Relaxed point defects in SrAs2O6 (P63/mcm)

Each is one defect in a periodic cell, named by the atoms that it adds and removes. Nearby atoms may have rearranged, and its site needn't be the most stable one. Unless it was free, the lattice is the bulk crystal's, which may come from another functional.

Se in place of one As atom (As15O48SeSr8, charge -1), relaxed in r2SCAN:
72
Lattice="9.7357 0 0 4.8678 8.4313 0 0 0 10.9238" pbc="T T T"
As 2.473 1.398 0.006
Se 9.732 2.813 -0.001
As 4.862 5.624 0.004
As 9.718 5.663 0.005
As 12.153 7.023 0.001
O 4 1.576 1.02
O 6.362 2.619 1.023
O 4.303 4.218 1.047
O 6.362 5.84 1.043
O 11.245 5.837 1.031
O 13.663 6.815 1.046
O 8.804 6.899 1.021
O 6.725 8.422 1.031
O 11.528 8.404 1.022
O 8.659 1.518 1.121
O 1.655 2.523 1.134
O 9.144 4.396 1.131
Sr 0.007 0.009 2.704
Sr 4.865 0.003 2.721
Sr 7.294 4.211 2.703
Sr 12.159 4.228 2.704
O 1.86 0.006 4.427
O 6.727 0.003 4.428
O 3.935 1.617 4.429
O 8.806 1.611 4.43
O 6.368 2.606 4.425
O 11.238 2.614 4.43
O 4.291 4.221 4.429
O 9.154 4.22 4.43
O 6.369 5.831 4.431
O 11.234 5.833 4.426
O 8.8 6.825 4.43
O 13.671 6.825 4.429
As 2.431 1.412 5.465
As 7.3 1.409 5.464
As 4.866 2.816 5.466
As 9.733 2.816 5.463
As 4.864 5.626 5.469
As 9.731 5.625 5.465
As 7.297 7.032 5.468
As 12.166 7.029 5.466
O 3.003 0.006 6.503
O 7.87 0.004 6.503
O 5.795 1.616 6.501
O 10.662 1.617 6.5
O 3.363 2.61 6.504
O 8.228 2.611 6.498
O 5.444 4.221 6.504
O 10.306 4.22 6.499
O 8.229 5.834 6.505
O 13.094 5.827 6.504
O 5.791 6.831 6.504
O 10.662 6.825 6.502
Sr 4.863 0.004 8.209
Sr 9.722 0.027 8.227
Sr 7.319 4.217 8.227
Sr 12.152 4.208 8.227
O 1.07 1.563 9.806
O 8.114 2.5 9.792
O 10.275 4.379 9.794
O 5.755 1.589 9.887
O 3.386 2.627 9.896
O 5.446 4.228 9.885
O 3.358 5.817 9.892
O 8.197 5.851 9.893
O 5.778 6.834 9.892
O 10.651 6.876 9.896
O 7.916 8.419 9.889
O 12.735 8.399 9.892
As 7.268 1.378 10.922
As 4.875 2.811 10.921
As 7.297 7.043 10.922

F in place of one O atom (As16FO47Sr8, charge -1), loosely relaxed in r2SCAN:
72
Lattice="9.7357 0 0 4.8678 8.4313 0 0 0 10.9238" pbc="T T T"
As 7.336 1.372 0.022
As 9.811 5.68 0.061
As 7.269 6.948 0.066
O 3.879 1.541 0.927
O 11.303 2.821 0.854
O 4.226 4.104 0.957
O 6.329 5.494 1
O 11.402 5.755 1
O 4.063 6.767 0.974
O 8.831 1.673 1.054
O 6.323 2.491 1.08
O 9.197 4.235 1.052
O 11.744 8.378 1.092
O 9.047 6.737 1.221
F 1.669 0.524 1.321
Sr 4.916 0.044 2.69
Sr 2.454 4.187 2.709
Sr 7.33 4.151 2.709
Sr 14.458 8.415 2.74
O 3.912 1.609 4.409
O 8.783 1.624 4.443
O 6.356 2.572 4.438
O 11.213 2.611 4.421
O 4.301 4.196 4.422
O 9.152 4.225 4.432
O 6.384 5.803 4.408
O 11.247 5.817 4.435
O 3.938 6.789 4.425
O 8.818 6.845 4.418
O 6.69 8.428 4.404
O 11.621 8.417 4.435
As 2.407 1.405 5.444
As 7.298 7.029 5.428
As 7.291 1.393 5.498
As 4.856 2.787 5.47
As 9.715 2.82 5.475
As 4.88 5.594 5.455
As 9.735 5.633 5.455
As 12.183 7.014 5.479
O 2.981 0.003 6.474
O 5.769 1.569 6.509
O 10.647 1.613 6.497
O 3.343 2.604 6.485
O 8.206 2.619 6.515
O 5.451 4.194 6.497
O 10.289 4.223 6.504
O 3.377 5.81 6.502
O 8.237 5.852 6.49
O 5.805 6.799 6.474
O 10.675 6.818 6.51
O 12.769 8.421 6.515
Sr 12.134 4.237 8.184
Sr 7.33 4.319 8.248
Sr 4.976 8.359 8.242
Sr 9.644 8.385 8.252
O 2.801 0.198 9.723
O 5.798 6.557 9.73
O 10.563 1.694 9.84
O 3.401 2.652 9.776
O 5.469 4.062 9.833
O 10.251 4.283 9.833
O 3.379 5.77 9.843
O 5.817 1.485 9.914
O 8.159 2.652 9.923
O 8.348 5.918 9.911
O 10.747 6.872 9.925
O 12.846 8.43 9.913
As 2.396 1.542 10.769
As 4.875 2.728 10.884
As 9.706 2.897 10.894
As 4.907 5.484 10.857
As 12.276 6.983 10.914

F in place of one O atom (As16FO47Sr8, atomic moments summing to 0.9 μB), loosely relaxed in r2SCAN:
72
Lattice="9.7357 0 0 4.8678 8.4313 0 0 0 10.9238" pbc="T T T"
As 7.316 1.395 0.007
As 9.791 5.62 0.019
O 3.928 1.627 1.011
O 8.823 1.625 1.045
O 11.275 2.72 0.97
O 4.266 4.188 1.005
O 9.172 4.216 1.035
O 6.328 5.706 1.032
O 11.306 5.804 1.029
O 3.981 6.822 1.001
O 6.374 2.58 1.05
O 8.889 6.759 1.084
O 11.637 8.419 1.053
F 1.832 0.326 1.321
Sr 4.871 0.006 2.719
Sr 2.45 4.216 2.743
Sr 7.313 4.204 2.734
Sr 14.517 8.419 2.768
O 1.842 0 4.419
O 3.925 1.61 4.42
O 8.792 1.62 4.428
O 6.362 2.595 4.428
O 11.226 2.606 4.422
O 4.296 4.21 4.424
O 9.157 4.219 4.428
O 6.367 5.823 4.418
O 11.232 5.827 4.429
O 8.8 6.827 4.423
O 13.659 6.801 4.422
O 11.601 8.428 4.421
As 2.421 1.405 5.457
As 7.293 1.403 5.47
As 4.86 2.803 5.464
As 9.728 2.814 5.466
As 4.867 5.613 5.461
As 9.727 5.627 5.462
As 7.293 7.029 5.453
As 12.163 7.023 5.467
O 2.991 0.001 6.498
O 5.787 1.602 6.504
O 10.657 1.616 6.503
O 3.354 2.602 6.495
O 8.223 2.603 6.504
O 5.434 4.21 6.501
O 10.292 4.22 6.504
O 8.225 5.836 6.496
O 13.1 5.83 6.5
O 5.791 6.817 6.49
O 10.661 6.821 6.506
O 12.741 8.429 6.501
Sr 7.301 4.222 8.184
Sr 12.158 4.241 8.167
Sr 4.881 8.412 8.194
Sr 9.707 8.426 8.21
O 3.393 2.655 9.838
O 8.305 5.824 9.847
O 5.773 6.702 9.786
O 7.899 0.002 9.887
O 2.961 0.114 9.914
O 5.807 1.581 9.898
O 10.642 1.605 9.912
O 8.222 2.61 9.892
O 5.462 4.172 9.869
O 10.31 4.219 9.867
O 3.353 5.805 9.871
O 10.693 6.832 9.899
As 2.454 1.53 10.868
As 4.895 2.806 10.913
As 9.725 2.834 10.919
As 4.864 5.582 10.891
As 7.317 6.91 10.88
As 12.203 7.021 10.917
